Relaxed point defects in Ir2Si2O7 (C2/m)

Each is one defect in a periodic cell, named by the atoms that it adds and removes. Nearby atoms may have rearranged, and its site needn't be the most stable one. Unless it was free, the lattice is the bulk crystal's, which may come from another functional.

One Ir vacancy (Ir15O56Si16, charge -3), loosely relaxed in r2SCAN:
87
Lattice="4.6636 0 9.0401 6.4776 8.4542 0.1973 -6.4776 8.4542 -0.1973" pbc="T T T"
Ir 3.211 6.88 0.128
Ir 3.119 9.992 0.119
O -1.874 5.579 0.855
O -2.485 8.384 1.019
O -4.809 9.839 0.955
O -1.842 11.292 0.957
O 1.385 15.551 1.02
O 1.368 7.059 1.119
O 1.243 9.823 1.079
O 0.656 12.692 1.132
O 4.602 5.602 1.152
O 3.774 8.468 1.297
O 4.248 11.242 1.253
O 0.051 4.195 1.419
Si -5.347 8.513 1.626
Si -2.286 12.669 1.71
Si -2.08 4.193 1.753
Si 1.059 8.442 1.906
O 2.606 4.189 1.968
O 6.047 8.575 2.304
O -0.413 8.359 2.442
O 2.861 13.056 2.402
Si 1.15 4.181 2.61
Si -1.976 8.385 2.571
Si 1.348 12.76 2.63
Si 4.538 8.513 2.75
O 1.842 8.499 3.349
O -2.32 9.785 3.335
O 4.778 4.226 3.445
O -2.297 7.012 3.388
O 1.013 11.363 3.414
O 0.865 14.099 3.429
O 0.965 2.83 3.529
O 1.028 5.555 3.511
O 4.232 7.123 3.581
O 8.162 8.39 3.592
O 4.874 12.638 3.597
O 4.247 9.829 3.682
Ir -0.926 11.126 4.345
Ir -0.87 5.757 4.44
Ir 2.328 1.503 4.519
Ir 2.334 6.91 4.518
Ir 2.333 10.065 4.518
Ir 2.33 15.304 4.519
Ir 5.533 5.757 4.595
Ir 5.588 11.127 4.693
O 0.418 9.83 5.356
O -0.217 12.637 5.444
O 3.698 2.829 5.51
O 3.638 5.554 5.525
O 0.435 7.122 5.454
O -3.516 8.391 5.453
O -0.119 4.229 5.593
O 6.959 7.01 5.648
O 3.651 11.362 5.624
O 3.8 14.101 5.606
O 2.829 8.5 5.685
O 6.98 9.785 5.702
Si 0.125 8.51 6.284
Si 3.513 4.18 6.428
Si 3.318 12.761 6.405
Si 6.642 8.382 6.466
O 5.08 8.352 6.605
O 1.804 13.056 6.627
O -1.387 8.569 6.718
O 2.053 4.191 7.065
Si 3.606 8.442 7.131
Si 6.749 4.194 7.283
Si 6.947 12.672 7.327
Si 10.009 8.512 7.412
O 4.603 4.191 7.625
O 0.884 8.469 7.739
O 0.418 11.247 7.791
O 0.06 5.606 7.885
O 3.29 7.06 7.916
O 4.004 12.693 7.905
O 7.157 8.385 8.016
O 3.42 9.825 7.955
O 3.278 15.55 8.018
O 9.479 9.839 8.088
O 6.506 11.295 8.081
O 6.536 5.581 8.178
Ir 1.452 6.882 8.91
Ir 1.546 9.991 8.919
Ir 4.662 5.648 9.037
Ir 4.664 11.14 9.039
Ir 4.662 14.252 9.039

One Ir vacancy (Ir15O56Si16, charge -2, atomic moments summing to 0.9 μB), loosely relaxed in r2SCAN:
87
Lattice="4.6636 0 9.0401 6.4776 8.4542 0.1973 -6.4776 8.4542 -0.1973" pbc="T T T"
Ir 3.213 6.88 0.131
Ir 3.131 9.997 0.125
O -1.878 5.568 0.839
O -1.853 11.294 0.947
O -2.501 8.406 1.009
O -4.778 9.835 0.968
O 1.385 15.553 1.015
O 4.599 5.602 1.148
O 1.365 7.062 1.108
O 1.277 9.821 1.062
O 0.652 12.688 1.13
O 3.778 8.472 1.299
O 4.212 11.23 1.254
O 0.039 4.179 1.414
Si -5.346 8.504 1.631
Si -2.293 12.673 1.711
Si -2.082 4.195 1.755
Si 1.062 8.437 1.906
O 2.598 4.186 1.958
O 6.049 8.591 2.296
O -0.419 8.38 2.412
O 2.858 13.044 2.39
Si 1.144 4.179 2.611
Si -1.98 8.394 2.569
Si 1.344 12.758 2.632
Si 4.543 8.513 2.757
O 1.837 8.496 3.349
O -2.326 9.794 3.329
O 4.777 4.228 3.443
O -2.299 7.016 3.376
O 1.011 11.356 3.408
O 0.869 14.1 3.431
O 0.962 2.827 3.526
O 1.022 5.557 3.503
O 4.236 7.122 3.584
O 8.166 8.392 3.592
O 4.87 12.632 3.594
O 4.246 9.833 3.68
Ir -0.927 11.125 4.342
Ir -0.872 5.756 4.435
Ir 2.329 1.509 4.52
Ir 2.333 6.906 4.518
Ir 2.331 10.063 4.518
Ir 2.329 15.303 4.519
Ir 5.535 5.755 4.599
Ir 5.589 11.127 4.696
O 0.417 9.832 5.358
O -0.214 12.631 5.446
O 3.701 2.825 5.513
O 3.644 5.556 5.534
O 0.431 7.12 5.452
O -3.514 8.393 5.451
O -0.117 4.231 5.595
O 3.652 11.355 5.63
O 3.798 14.101 5.605
O 6.957 7.015 5.659
O 2.83 8.497 5.686
O 6.985 9.794 5.707
Si 0.119 8.509 6.278
Si 3.521 4.176 6.429
Si 3.32 12.759 6.402
Si 6.643 8.394 6.47
O 5.083 8.379 6.635
O 1.804 13.049 6.632
O -1.389 8.585 6.732
O 2.064 4.187 7.075
Si 3.6 8.436 7.13
Si 6.749 4.198 7.279
Si 6.955 12.675 7.326
Si 10.007 8.505 7.407
O 4.621 4.175 7.629
O 0.882 8.472 7.739
O 0.468 11.235 7.785
O 0.064 5.605 7.889
O 3.294 7.062 7.929
O 4.004 12.688 7.907
O 7.169 8.404 8.025
O 3.382 9.821 7.974
O 3.277 15.552 8.024
O 9.45 9.837 8.075
O 6.515 11.297 8.091
O 6.543 5.567 8.197
Ir 1.449 6.879 8.908
Ir 1.534 9.995 8.912
Ir 4.665 5.636 9.039
Ir 4.663 11.142 9.039
Ir 4.663 14.248 9.038

One Si vacancy (Ir16O56Si15, charge -4), loosely relaxed in r2SCAN:
87
Lattice="4.6636 0 9.0401 6.4776 8.4542 0.1973 -6.4776 8.4542 -0.1973" pbc="T T T"
Ir -3.354 6.872 -0.101
Ir -3.375 10.028 -0.097
Ir 0.045 2.697 0.004
Ir -0.008 5.854 0.009
Ir -0.025 11.059 0.01
Ir 0.056 14.215 0.009
Ir 3.296 6.933 0.15
Ir 3.275 9.979 0.151
O -1.88 5.607 0.934
O -2.665 8.454 0.95
O -1.894 11.306 0.933
O 1.306 1.501 0.984
O 1.355 15.34 1.028
O 1.367 7.111 1.096
O 1.347 9.795 1.094
O 4.648 11.3 1.148
O 0.574 4.273 1.16
O 4.658 5.618 1.155
O 0.574 12.633 1.162
O 4.075 8.46 1.252
Si -2.15 4.226 1.749
Si -2.152 12.689 1.749
Si 0.906 8.451 1.912
O -0.632 8.435 2.219
O 2.793 4.28 2.282
O 2.797 12.649 2.294
Si 1.268 4.227 2.643
Si -2.27 8.448 2.565
Si 1.269 12.696 2.643
Si 4.749 8.45 2.817
O 6.27 8.427 2.969
O -4.219 8.455 3.04
O -1.489 4.219 3.254
O -1.502 12.686 3.259
O -2.268 7.015 3.415
O 1.604 8.46 3.4
O -2.252 9.884 3.41
O 0.972 2.874 3.48
O 0.958 5.61 3.456
O 4.129 7.073 3.535
O 4.153 9.839 3.533
O 0.969 11.311 3.458
O 0.954 14.039 3.489
Ir -0.9 5.766 4.431
Ir -0.892 11.144 4.43
Ir 2.337 1.538 4.475
Ir 2.306 6.907 4.499
Ir 2.321 10.008 4.495
Ir 2.318 15.37 4.476
Ir 5.553 5.828 4.586
Ir 5.572 11.083 4.581
O 3.664 5.639 5.518
O 0.442 7.072 5.479
O 0.468 9.849 5.481
O 3.688 11.264 5.52
O 3.805 2.911 5.622
O 6.945 7.078 5.65
O 6.963 9.832 5.643
O 3.805 13.994 5.629
O 2.888 8.455 5.685
O 6.139 4.29 5.784
O 6.164 12.622 5.776
O 9.306 8.45 5.915
Si 0.132 8.462 6.273
Si 3.419 4.281 6.385
Si 3.419 12.621 6.382
O -1.423 8.497 6.474
Si 6.67 8.458 6.458
O 1.87 12.767 6.647
O 1.881 4.111 6.688
O 5.132 8.482 6.76
Si 3.615 8.463 7.172
Si 6.836 4.311 7.266
Si 6.837 12.592 7.268
Si 10.053 8.462 7.377
O 0.698 8.446 7.796
O 4.041 4.364 7.874
O 0.052 5.513 7.866
O 0.047 11.396 7.875
O 4.017 12.555 7.881
O 3.279 1.385 7.992
O 3.333 7.098 7.977
O 7.303 8.451 7.994
O 3.311 9.824 7.977
O 3.311 15.537 7.999
O 6.549 5.673 8.119
O 6.525 11.232 8.117

One Si vacancy (Ir16O56Si15, charge -3, atomic moments summing to 0.9 μB), loosely relaxed in r2SCAN:
87
Lattice="4.6636 0 9.0401 6.4776 8.4542 0.1973 -6.4776 8.4542 -0.1973" pbc="T T T"
Ir -3.36 6.879 -0.094
Ir -3.378 10.026 -0.089
Ir 0.047 2.675 0.007
Ir -0.01 5.845 0.012
Ir -0.026 11.066 0.016
Ir 0.058 14.23 0.003
Ir 3.289 6.932 0.152
Ir 3.274 9.977 0.153
O -1.89 5.609 0.927
O -1.904 11.305 0.93
O 1.313 1.482 0.953
O -2.673 8.455 0.961
O 1.335 15.41 0.956
O 1.363 7.109 1.091
O 1.344 9.796 1.087
O 0.558 4.259 1.161
O 4.667 5.62 1.158
O 4.067 8.458 1.249
O 4.65 11.295 1.154
O 0.56 12.647 1.161
Si -2.156 4.226 1.751
Si -2.156 12.69 1.751
Si 0.909 8.45 1.911
O -0.632 8.434 2.211
O 2.783 4.282 2.256
O 2.784 12.664 2.264
Si 1.264 4.233 2.645
Si -2.26 8.449 2.58
Si 1.263 12.686 2.646
Si 4.75 8.45 2.812
O 6.275 8.428 2.926
O -4.225 8.455 3.045
O -2.271 7.013 3.42
O 1.607 8.458 3.4
O -2.253 9.886 3.416
O 0.971 2.865 3.46
O 4.965 4.23 3.46
O 0.957 5.613 3.455
O 4.139 7.071 3.535
O 4.161 9.838 3.534
O 0.968 11.304 3.457
O 4.971 12.675 3.457
O 0.952 14.049 3.463
Ir -0.902 5.764 4.434
Ir -0.892 11.144 4.434
Ir 2.332 1.54 4.475
Ir 2.315 6.907 4.497
Ir 2.331 10.005 4.493
Ir 2.312 15.37 4.476
Ir 5.553 5.826 4.584
Ir 5.572 11.084 4.582
O 3.678 5.641 5.531
O 0.452 7.066 5.479
O 0.474 9.852 5.478
O 3.7 11.26 5.536
O 3.81 2.905 5.635
O 6.935 7.081 5.645
O 6.955 9.83 5.64
O 3.806 13.998 5.638
O 2.897 8.455 5.684
O 6.15 4.291 5.781
O 6.172 12.622 5.774
O 9.304 8.451 5.919
Si 0.139 8.461 6.256
Si 3.428 4.278 6.392
Si 3.426 12.623 6.389
O -1.411 8.488 6.49
Si 6.663 8.459 6.462
O 1.888 4.128 6.702
O 1.879 12.744 6.67
O 5.129 8.481 6.792
Si 3.607 8.462 7.178
Si 6.839 4.305 7.266
Si 6.841 12.596 7.267
Si 10.058 8.461 7.375
O 0.737 8.451 7.779
O 4.048 4.337 7.891
O 0.053 5.524 7.865
O 0.042 11.382 7.87
O 4.029 12.576 7.896
O 3.295 1.383 8.004
O 3.306 7.097 7.988
O 7.311 8.452 7.996
O 3.287 9.822 7.991
O 3.317 15.535 8.005
O 6.545 5.661 8.127
O 6.524 11.242 8.124

One interstitial O atom (Ir16O57Si16, charge -2), loosely relaxed in r2SCAN:
89
Lattice="4.6636 0 9.0401 6.4776 8.4542 0.1973 -6.4776 8.4542 -0.1973" pbc="T T T"
Ir 0.03 14.184 0.05
Ir 3.278 6.883 0.115
Ir 3.235 9.977 0.12
Ir 0 11.104 0.068
O -1.836 5.629 0.922
O 1.32 1.415 1.03
O -2.565 8.488 1.035
O -1.872 11.253 0.959
O 1.392 7.056 1.053
O 1.405 9.761 1.128
O 4.601 11.305 1.135
O 1.443 15.605 1.071
O 0.514 4.225 1.168
O 4.648 5.598 1.159
O 3.959 8.431 1.248
O 0.392 12.64 1.373
Si -2.204 4.252 1.725
Si -5.391 8.506 1.676
Si -2.099 12.653 1.758
Si 1.055 8.399 1.909
O 2.697 12.755 2.027
O 2.795 4.231 2.102
O -0.453 8.325 2.355
Si 1.318 4.242 2.607
Si -2.018 8.405 2.598
O 6.089 8.412 2.618
Si 4.522 8.428 2.787
Si 1.381 12.765 2.938
O -4.563 8.594 3.095
O 0.651 14.256 3.222
O -2.416 7.008 3.346
O 1.024 5.629 3.389
O 1.797 8.426 3.374
O 1.01 2.891 3.461
O -2.226 9.793 3.458
O 0.962 11.267 3.488
O 4.88 12.687 3.455
O 4.795 4.168 3.565
O 4.15 7.04 3.579
O 4.201 9.814 3.583
Ir 2.049 15.281 4.303
Ir -0.858 5.779 4.396
Ir 2.309 6.872 4.534
Ir 2.353 10.015 4.53
Ir -0.886 11.123 4.477
O 2.265 13.215 4.55
Ir 2.379 1.597 4.558
Ir 5.443 5.761 4.627
Ir 5.591 11.149 4.594
O -0.146 4.226 5.485
O 0.458 7.062 5.474
O 6.772 7.144 5.544
O 0.502 9.828 5.482
O 3.722 11.31 5.547
O 3.595 5.56 5.617
O -0.226 12.708 5.599
O 3.726 2.84 5.661
O 2.922 8.429 5.687
O 6.97 9.882 5.652
O 9.203 8.382 5.898
Si 3.2 12.841 5.921
O 4.137 14.149 5.914
Si 0.126 8.448 6.271
O -1.434 8.514 6.446
Si 3.294 4.196 6.455
Si 6.651 8.498 6.463
O 5.126 8.601 6.846
O 1.804 4.115 6.912
O 2.033 12.72 7.038
Si 3.599 8.492 7.18
Si 6.923 4.25 7.306
Si 10.021 8.417 7.327
Si 6.676 12.643 7.328
O 0.736 8.455 7.797
O 4.078 4.254 7.893
O 0.049 11.327 7.898
O 4.386 12.626 7.86
O 3.27 1.353 7.973
O 0.07 5.605 7.954
O 3.329 7.102 7.984
O 7.308 8.42 7.977
O 3.223 9.855 7.968
O 3.308 15.535 8.02
O 6.549 5.634 8.093
O 6.503 11.234 8.165
Ir 1.444 6.921 8.937
Ir 1.404 10.023 8.939
Ir 4.642 2.674 9.021
Ir 4.683 5.803 9.035

One interstitial Ir atom (Ir17O56Si16, charge +1, atomic moments summing to 1.9 μB), loosely relaxed in r2SCAN:
89
Lattice="4.6636 0 9.0401 6.4776 8.4542 0.1973 -6.4776 8.4542 -0.1973" pbc="T T T"
Ir 0.031 2.722 0.052
Ir 3.245 6.911 0.178
Ir 3.331 9.994 0.192
O -2.283 8.426 0.666
O 1.122 15.574 0.799
O -1.949 5.624 0.912
O -1.894 11.265 0.938
O 1.343 1.415 1.076
O 0.723 4.338 1.108
O 4.535 5.542 1.149
O 1.33 7.084 1.079
O 1.456 9.857 1.09
O 0.66 12.626 1.128
O 4.634 11.332 1.202
O 4.172 8.432 1.299
Si -5.293 8.403 1.54
Si -2.196 4.264 1.772
Si -2.19 12.627 1.776
Si 1.046 8.484 1.872
O -0.472 8.65 2.196
O -3.891 8.084 2.352
Si -2.061 8.477 2.354
O 2.791 12.742 2.487
O 2.799 4.09 2.555
Si 1.213 4.326 2.653
Si 1.21 12.65 2.676
Si 4.722 8.449 2.852
O 6.399 8.458 2.995
O -1.378 4.313 3.199
O -1.352 12.635 3.19
O 1.767 8.429 3.357
O -2.226 9.81 3.354
O 0.765 2.941 3.481
O 1.03 5.674 3.51
O -1.964 7.198 3.461
O 0.996 11.258 3.495
O 0.877 14.036 3.511
O 4.278 7.062 3.572
O 4.235 9.833 3.556
Ir 2.696 15.049 3.946
Ir 2.485 2.105 4.003
Ir -0.841 11.088 4.409
Ir -0.801 5.806 4.458
Ir 2.402 6.916 4.522
Ir 2.354 9.973 4.509
Ir 5.497 5.755 4.647
Ir 5.419 11.162 4.633
Ir 7.798 8.528 4.942
O 0.474 9.811 5.448
O 3.784 2.788 5.484
O 3.658 5.541 5.529
O 0.543 7.059 5.487
O 3.591 11.333 5.526
O 3.78 14.057 5.491
O 3.192 8.454 5.628
O 6.381 7.193 5.811
O 6.317 9.758 5.844
O 6.039 12.647 5.849
O 6.033 4.205 5.851
Si 0.119 8.437 6.233
O 9.163 8.587 6.229
Si 3.403 4.161 6.357
Si 3.366 12.718 6.356
O 1.848 4.07 6.589
O -1.396 8.366 6.614
O 1.821 12.911 6.588
Si 6.255 8.46 6.85
Si 6.822 4.305 7.294
Si 3.401 8.439 7.275
Si 6.835 12.599 7.288
Si 10.053 8.443 7.497
O 4.938 8.404 7.688
O 0.935 8.476 7.657
O 3.085 6.907 7.835
O 3.126 9.965 7.846
O 4.001 4.208 7.894
O 0.009 5.528 7.883
O 0.084 11.383 7.944
O 3.941 12.592 7.892
O 6.491 5.683 8.123
O 7.32 8.474 8.1
O 3.278 15.471 8.063
O 3.421 1.373 8.167
O 6.567 11.242 8.159
Ir 1.347 6.878 8.841
Ir 1.418 10.027 8.896
Ir 4.601 5.81 9.015
Ir 4.667 11.084 9.036
Ir 4.586 14.155 9.006

One interstitial Si atom (Ir16O56Si17, charge +2), loosely relaxed in r2SCAN:
89
Lattice="4.6636 0 9.0401 6.4776 8.4542 0.1973 -6.4776 8.4542 -0.1973" pbc="T T T"
Ir -3.269 10.052 -0.073
Ir 0.098 14.239 0.037
Ir -0.131 2.702 0.059
Ir 3.285 6.856 0.111
Ir 3.143 10.01 0.122
O 1.329 1.431 1.048
O -1.827 5.701 0.962
O 1.386 7.014 1.038
O -2.404 8.523 0.962
O -1.724 11.222 1.015
O 1.174 9.715 1.065
O 0.782 12.658 1.125
O 1.498 15.546 1.063
O 0.474 4.245 1.225
O 4.695 5.574 1.179
O 4.456 11.402 1.22
O 3.694 8.46 1.286
Si -5.46 8.48 1.566
Si -2.126 12.622 1.729
O 2.794 3.955 1.877
Si -2.134 4.355 1.855
Si 1.022 8.334 1.935
O 5.957 8.298 2.136
Si -1.991 8.415 2.523
Si 1.412 4.157 2.589
O -0.449 7.932 2.597
O 2.873 12.974 2.649
Si 4.508 8.453 2.717
Si 1.311 12.747 2.675
O -2.816 7.136 3.246
O -1.236 4.417 3.251
O 1.844 8.465 3.357
O -2.209 9.767 3.389
O 0.703 14.14 3.355
O 1.066 2.852 3.536
O 4.808 4.181 3.509
O 1.479 5.467 3.518
O 4.242 7.057 3.536
O 8.002 8.611 3.533
O 1.013 11.371 3.486
O 4.325 9.833 3.569
Ir -0.374 5.977 4.411
Ir -0.863 11.124 4.416
Ir 1.802 15.463 4.427
Ir 2.38 1.547 4.499
Ir 2.431 10.056 4.487
Ir 5.429 5.741 4.622
Ir 2.504 6.958 4.568
Ir 5.639 11.247 4.626
Si -2.375 6.721 4.853
O 0.541 9.877 5.435
O 3.756 11.391 5.48
O 3.758 2.789 5.583
O 3.681 5.601 5.639
O 0.719 7.157 5.598
O 3.133 8.545 5.649
O 3.101 16.646 5.646
O 6.582 7.15 5.682
O 7.001 9.855 5.668
O 3.082 14.038 5.682
O 6.17 4.233 5.778
O 5.909 12.854 5.863
Si 0.215 8.554 6.315
O 1.77 4.126 6.426
Si 3.344 4.178 6.373
Si 6.577 8.549 6.542
Si 3.284 12.58 6.475
O -1.35 8.528 6.617
O 1.823 12.204 6.898
Si 3.614 8.566 7.225
O 5.179 8.759 7.197
Si 6.782 4.119 7.31
Si 6.821 12.707 7.273
Si 10.077 8.488 7.487
O 0.846 8.512 7.814
O 3.872 4.236 7.931
O 0.159 5.627 7.932
O 7.525 8.416 7.89
O -0.151 11.227 7.916
O 4.069 12.733 7.905
O 3.202 1.424 8.018
O 3.343 7.129 7.953
O 3.191 9.952 7.976
O 6.583 5.533 8.089
O 6.516 11.315 8.06
O 3.385 15.552 8.094
Ir 1.514 6.949 8.926
Ir 4.677 5.784 9.021
Ir 4.67 11.132 9.036

One interstitial Si atom (Ir16O56Si17, charge +1, atomic moments summing to 0.9 μB), loosely relaxed in r2SCAN:
89
Lattice="4.6636 0 9.0401 6.4776 8.4542 0.1973 -6.4776 8.4542 -0.1973" pbc="T T T"
Ir -3.289 10.071 -0.094
Ir -0.122 2.71 0.049
Ir 0.028 11.131 0.014
Ir 0.086 14.231 0.045
Ir 3.285 6.844 0.103
Ir 3.178 10.004 0.136
O 1.318 1.427 1.028
O -1.829 5.695 0.975
O 1.388 7.027 1.022
O -2.518 8.533 0.957
O -1.712 11.229 1.023
O 1.269 9.759 1.051
O 0.782 12.663 1.142
O 1.486 15.545 1.056
O 0.47 4.253 1.232
O 4.68 5.582 1.196
O 4.481 11.4 1.223
O 3.714 8.426 1.278
Si -5.455 8.482 1.57
Si -2.14 12.622 1.731
O 2.781 3.928 1.871
Si -2.104 4.345 1.881
Si 1.047 8.374 1.896
O 5.963 8.297 2.141
O -0.466 8.167 2.397
Si -2.015 8.47 2.492
Si 1.404 4.15 2.607
Si 4.509 8.435 2.711
Si 1.324 12.745 2.686
O 2.89 12.948 2.657
O -2.808 7.17 3.223
O -1.213 4.398 3.277
O 1.827 8.447 3.346
O -2.251 9.808 3.377
O 0.718 14.136 3.364
O 1.042 2.833 3.533
O 4.785 4.193 3.515
O 1.525 5.438 3.546
O 4.259 7.044 3.532
O 7.989 8.616 3.541
O 4.284 9.82 3.524
O 0.996 11.367 3.48
Ir -0.338 5.974 4.447
Ir -0.883 11.133 4.415
Ir 1.835 15.458 4.437
Ir 2.369 1.552 4.509
Ir 2.409 10.047 4.473
Ir 5.439 5.743 4.628
Ir 2.523 6.959 4.568
Ir 5.604 11.199 4.641
Si -2.29 6.724 4.809
O -3.355 8.209 5.44
O 0.53 9.883 5.43
O 3.724 11.357 5.47
O 3.743 2.803 5.591
O 0.766 7.171 5.626
O 3.141 8.552 5.645
O 3.123 14.049 5.644
O 3.688 5.609 5.651
O 6.599 7.131 5.696
O 6.993 9.836 5.688
O 6.16 4.234 5.777
O 5.767 12.672 6.015
Si 0.218 8.55 6.303
O 1.74 4.147 6.399
Si 3.318 4.189 6.376
Si 3.346 12.594 6.461
Si 6.579 8.53 6.554
O -1.333 8.567 6.656
O 1.846 12.245 6.832
Si 3.605 8.564 7.226
O 5.175 8.722 7.207
Si 6.811 4.133 7.291
Si 6.797 12.661 7.286
Si 10.091 8.48 7.475
O 0.865 8.514 7.8
O 3.844 4.243 7.938
O 0.145 5.592 7.942
O 7.523 8.413 7.902
O -0.136 11.251 7.896
O 3.224 1.414 8.019
O 3.33 7.131 7.96
O 3.199 9.948 7.989
O 3.976 12.725 7.981
O 6.581 5.536 8.08
O 6.571 11.289 8.125
O 3.39 15.543 8.085
Ir 1.494 6.934 8.921
Ir 4.67 5.789 9.021

O in place of one Ir atom (Ir15O57Si16, charge -3), loosely relaxed in r2SCAN:
88
Lattice="4.6636 0 9.0401 6.4776 8.4542 0.1973 -6.4776 8.4542 -0.1973" pbc="T T T"
Ir -0.014 11.153 0.004
Ir 3.194 6.891 0.11
Ir 3.1 9.96 0.1
O -1.893 5.539 0.794
O -4.866 9.816 0.91
O -2.481 8.387 0.986
O -1.863 11.304 0.956
O 1.438 15.527 0.971
O 4.568 5.613 1.12
O 1.358 7.079 1.109
O 1.239 9.828 1.071
O 0.601 12.709 1.148
O 3.798 8.449 1.251
O 4.293 11.119 1.372
O -0.044 4.225 1.475
Si -5.298 8.464 1.61
O 5.397 10.193 1.742
Si -1.953 4.231 1.799
O 2.563 4.185 1.915
Si 4.16 4.235 1.886
Si 1.044 8.453 1.914
O 2.893 12.867 2.222
O -0.437 8.368 2.417
Si 1.133 4.192 2.621
O 6.189 8.215 2.563
Si -2.004 8.393 2.554
Si 4.674 8.726 2.649
Si 1.378 12.744 2.605
O -4.522 8.397 3.093
O -2.297 9.809 3.324
O 4.755 4.266 3.419
O -2.27 6.99 3.363
O 1.808 8.541 3.358
O 1.015 11.375 3.422
O 0.959 14.094 3.414
O 0.966 2.855 3.546
O 1.039 5.581 3.49
O 4.226 7.23 3.532
O 4.818 12.669 3.652
O 4.225 9.831 3.816
Ir -0.938 11.169 4.326
Ir 2.368 1.531 4.5
Ir -0.846 5.78 4.451
Ir 5.542 5.81 4.532
Ir 2.378 6.955 4.477
Ir 2.371 15.308 4.502
Ir 2.316 10.086 4.553
Ir 5.579 11.152 4.729
O 0.425 7.148 5.443
O -3.414 8.408 5.396
O 0.372 9.856 5.36
O -0.265 12.683 5.441
O 3.692 2.878 5.497
O 3.669 5.603 5.489
O -0.098 4.258 5.594
O 6.974 7.058 5.593
O 3.845 14.121 5.647
O 2.816 8.514 5.693
O 7 9.809 5.681
O 3.655 11.372 5.661
Si 0.11 8.525 6.279
Si 3.517 4.236 6.404
Si 6.638 8.41 6.427
Si 3.322 12.781 6.414
O 5.082 8.391 6.579
O 1.8 13.084 6.57
O -1.373 8.584 6.814
O 2.058 4.237 7.056
Si 3.613 8.455 7.121
Si 6.756 4.223 7.253
Si 6.95 12.688 7.326
Si 10.008 8.523 7.393
O 4.563 4.214 7.638
O 0.924 8.48 7.708
O 0.413 11.3 7.81
O 0.045 5.611 7.879
O 3.33 7.058 7.898
O 3.957 12.7 7.933
O 7.15 8.405 7.985
O 3.419 9.824 7.968
O 9.43 9.857 8.021
O 3.252 15.565 7.998
O 6.517 5.615 8.132
O 6.502 11.312 8.08
Ir 1.462 6.885 8.864
Ir 1.537 9.997 8.906
Ir 4.654 5.686 9.024
Ir 4.647 14.258 9.031

O in place of one Ir atom (Ir15O57Si16, charge -2, atomic moments summing to 0.9 μB), loosely relaxed in r2SCAN:
88
Lattice="4.6636 0 9.0401 6.4776 8.4542 0.1973 -6.4776 8.4542 -0.1973" pbc="T T T"
Ir -0.02 11.149 0.003
Ir 3.198 6.891 0.115
Ir 3.102 9.962 0.099
O -1.892 5.544 0.794
O -4.817 9.806 0.923
O -1.882 11.305 0.942
O -2.522 8.427 0.986
O 1.439 15.528 0.964
O 4.571 5.614 1.121
O 1.362 7.075 1.107
O 1.243 9.83 1.066
O 0.599 12.7 1.141
O 3.799 8.452 1.248
O 4.311 11.121 1.345
O -0.038 4.224 1.472
Si -5.299 8.447 1.62
O 5.405 10.199 1.736
Si -1.956 4.23 1.795
O 2.558 4.176 1.906
Si 4.154 4.241 1.89
Si 1.044 8.451 1.908
O 2.892 12.853 2.215
O -0.452 8.366 2.368
Si 1.134 4.195 2.627
O 6.185 8.222 2.556
Si -2.009 8.403 2.56
Si 4.668 8.725 2.65
Si 1.377 12.738 2.602
O -4.532 8.402 3.1
O -2.3 9.819 3.321
O 4.753 4.264 3.419
O -2.278 6.996 3.357
O 1.789 8.535 3.362
O 1.01 11.371 3.418
O 0.959 14.093 3.408
O 0.963 2.851 3.542
O 1.043 5.584 3.492
O 4.227 7.229 3.536
O 4.819 12.668 3.648
O 4.219 9.837 3.807
Ir -0.94 11.166 4.322
Ir -0.843 5.777 4.45
Ir 2.367 1.534 4.504
Ir 5.542 5.812 4.532
Ir 2.379 6.951 4.479
Ir 2.31 10.087 4.546
Ir 2.366 15.313 4.502
Ir 5.58 11.153 4.729
O 0.427 7.143 5.444
O -3.417 8.408 5.398
O 0.37 9.861 5.362
O -0.264 12.674 5.441
O 3.696 2.873 5.501
O 3.681 5.603 5.505
O -0.093 4.259 5.597
O 6.962 7.062 5.602
O 3.844 14.122 5.641
O 2.803 8.517 5.694
O 7.006 9.816 5.686
O 3.652 11.363 5.668
Si 0.1 8.521 6.265
Si 3.531 4.228 6.414
Si 6.635 8.42 6.433
Si 3.326 12.783 6.407
O 5.076 8.442 6.598
O 1.798 13.089 6.561
O -1.375 8.594 6.818
Si 0.486 4.232 7.13
O 2.075 4.234 7.073
Si 3.6 8.449 7.115
Si 6.756 4.235 7.242
Si 10.005 8.519 7.394
O 4.601 4.189 7.641
O 0.913 8.484 7.707
O 0.522 11.282 7.785
O 0.057 5.609 7.887
O 3.334 7.067 7.913
O 3.947 12.696 7.935
O 7.146 8.404 7.993
O 3.353 9.817 7.995
O 9.425 9.856 8.022
O 3.254 15.562 8.001
O 6.499 11.314 8.085
O 6.532 5.587 8.168
Ir 1.462 6.891 8.867
Ir 1.521 9.997 8.896
Ir 4.662 5.675 9.032
Ir 4.645 14.255 9.028
